Relaxed crystal structures

Ag4Au3Cd4 (Immm), relaxed in r2SCAN:
{"group": "Immm", "cell": {"a": 3.089, "b": 3.948, "c": 33.058}, "sites": [["Ag", "4i", 0, 0, 0.0917], ["Ag", "4i", 0, 0, 0.2719], ["Au", "2a", 0, 0, 0], ["Au", "4i", 0, 0, 0.3631], ["Cd", "4i", 0, 0, 0.182], ["Cd", "4i", 0, 0, 0.4531]]}

AgCdAlTe3 (C2221), relaxed in r2SCAN:
{"group": "C222_1", "cell": {"a": 18.669, "b": 6.492, "c": 6.368}, "sites": [["Cd", "4a", 0.2444, 0, 0], ["Ag", "4a", 0.5813, 0, 0], ["Al", "4a", 0.9204, 0, 0], ["Te", "4b", 0, 0.2315, 0.25], ["Te", "8c", 0.3399, 0.2551, 0.23]]}

AgCdAlTeSe2 (C2221), relaxed in r2SCAN:
{"group": "C222_1", "cell": {"a": 17.522, "b": 6.241, "c": 6.139}, "sites": [["Cd", "4a", 0.2451, 0, 0], ["Ag", "4a", 0.5919, 0, 0], ["Al", "4a", 0.9128, 0, 0], ["Te", "4b", 0, 0.2368, 0.25], ["Se", "8c", 0.3356, 0.2664, 0.2211]]}

AgCdGaTeSe2 (C2221), relaxed in r2SCAN:
{"group": "C222_1", "cell": {"a": 17.598, "b": 6.231, "c": 6.135}, "sites": [["Cd", "4a", 0.2454, 0, 0], ["Ag", "4a", 0.5937, 0, 0], ["Ga", "4a", 0.9149, 0, 0], ["Te", "4b", 0, 0.2426, 0.25], ["Se", "8c", 0.3353, 0.2659, 0.2223]]}

AgCd2Te2I (Cmc21), relaxed in r2SCAN:
{"group": "Cmc2_1", "cell": {"a": 4.618, "b": 24.228, "c": 7.6}, "sites": [["Cd", "4a", 0, 0.1043, 0], ["Cd", "4a", 0, 0.4448, -0.023], ["Ag", "4a", 0, 0.7823, -0.0059], ["Te", "4a", 0, 0.1122, 0.3662], ["Te", "4a", 0, 0.4442, 0.3544], ["I", "4a", 0, 0.7798, 0.3757]]}

Ag2Cd2Ga2Te3Se3 (C2), relaxed in r2SCAN:
{"group": "C2", "cell": {"a": 17.893, "b": 6.347, "c": 6.13, "beta": 90}, "sites": [["Cd", "4c", 0.2442, 0, 0.7352], ["Ag", "4c", 0.5804, 0.0167, 0.7123], ["Ga", "4c", 0.9206, 0.0201, 0.7409], ["Te", "2a", 0, 0.2615, 0], ["Se", "2b", 0, 0.8066, 0.5], ["Te", "4c", 0.3416, 0.258, 0.9761], ["Se", "4c", 0.3393, 0.7443, 0.5212]]}

Ag2Cd2GaAlTe3Se3 (P1), relaxed in r2SCAN:
{"group": "P1", "cell": {"a": 9.488, "b": 6.352, "c": 6.124, "alpha": 89.96, "beta": 90.08, "gamma": 109.65}, "sites": [["Cd", "1a", 0.4884, 0.2442, 0.7352], ["Cd", "1a", 0.5121, 0.7573, 0.2611], ["Ag", "1a", 0.1607, 0.5986, 0.7094], ["Ag", "1a", 0.8412, 0.4326, 0.2853], ["Ga", "1a", 0.841, 0.9404, 0.7414], ["Al", "1a", 0.1596, 0.0999, 0.2642], ["Te", "1a", 0.0032, 0.2605, -0.0016], ["Se", "1a", -0.0003, 0.8086, 0.4973], ["Te", "1a", 0.6841, 0.5986, 0.9768], ["Te", "1a", 0.3155, 0.9173, 0.0245], ["Se", "1a", 0.6782, 0.0828, 0.5212], ["Se", "1a", 0.3217, 0.4048, 0.4764]]}

Ag4Cd4Ga3AlTe6Se6 (P1), relaxed in r2SCAN:
{"group": "P1", "cell": {"a": 17.879, "b": 6.35, "c": 6.128, "alpha": 89.98, "beta": 90.04, "gamma": 90.04}, "sites": [["Cd", "1a", 0.2442, 0, 0.7352], ["Cd", "1a", 0.7563, -0.0001, 0.2642], ["Cd", "1a", 0.7446, 0.4999, 0.7344], ["Cd", "1a", 0.2562, 0.5007, 0.2606], ["Ag", "1a", 0.5805, 0.0163, 0.7113], ["Ag", "1a", 0.4201, 0.0152, 0.2883], ["Ag", "1a", 0.0806, 0.5185, 0.7091], ["Ag", "1a", 0.9207, 0.5126, 0.2834], ["Ga", "1a", 0.9209, 0.0201, 0.7414], ["Al", "1a", 0.08, 0.0199, 0.2643], ["Ga", "1a", 0.4207, 0.5198, 0.7398], ["Ga", "1a", 0.5798, 0.5199, 0.2578], ["Te", "1a", 0.002, 0.2588, 0.998], ["Te", "1a", 0.5002, 0.7613, -0.0009], ["Se", "1a", 0, 0.8083, 0.4968], ["Se", "1a", 0.5002, 0.3068, 0.4991], ["Te", "1a", 0.3422, 0.2567, 0.9755], ["Te", "1a", 0.6588, 0.2576, 0.023], ["Te", "1a", 0.842, 0.7576, 0.9761], ["Te", "1a", 0.1579, 0.7594, 0.0243], ["Se", "1a", 0.339, 0.7436, 0.5205], ["Se", "1a", 0.6611, 0.7441, 0.4781], ["Se", "1a", 0.8398, 0.2441, 0.5207], ["Se", "1a", 0.161, 0.2438, 0.4761]]}

AgCdP (F-43m), relaxed in r2SCAN:
{"group": "F-43m", "cell": {"a": 6.244}, "sites": [["P", "4a", 0, 0, 0], ["Cd", "4c", 0.25, 0.25, 0.25], ["Ag", "4d", 0.75, 0.75, 0.75]]}

Ag4Cd4Ga3AlTe6Se6 (P2), relaxed in r2SCAN:
{"group": "P2", "cell": {"a": 6.17, "b": 17.75, "c": 6.35, "beta": 90}, "sites": [["Cd", "1a", 0, 0.224, 0], ["Cd", "1d", 0.5, 0.2358, 0.5], ["Cd", "1b", 0, 0.739, 0.5], ["Cd", "1c", 0.5, 0.7517, 0], ["Ag", "1a", 0, 0.5622, 0], ["Ag", "1c", 0.5, 0.3835, 0], ["Ag", "1b", 0, 0.0759, 0.5], ["Ag", "1d", 0.5, 0.9303, 0.5], ["Ga", "1a", 0, 0.9282, 0], ["Al", "1c", 0.5, 0.0744, 0], ["Ga", "1b", 0, 0.3894, 0.5], ["Ga", "1d", 0.5, 0.5596, 0.5], ["Se", "2e", 0.2496, 0.0033, 0.2155], ["Se", "2e", 0.2796, 0.1471, 0.7632], ["Se", "2e", 0.2215, 0.3128, 0.2643], ["Te", "2e", 0.2513, 0.4735, 0.7376], ["Te", "2e", 0.2691, 0.6477, 0.253], ["Te", "2e", 0.232, 0.8428, 0.7505]]}
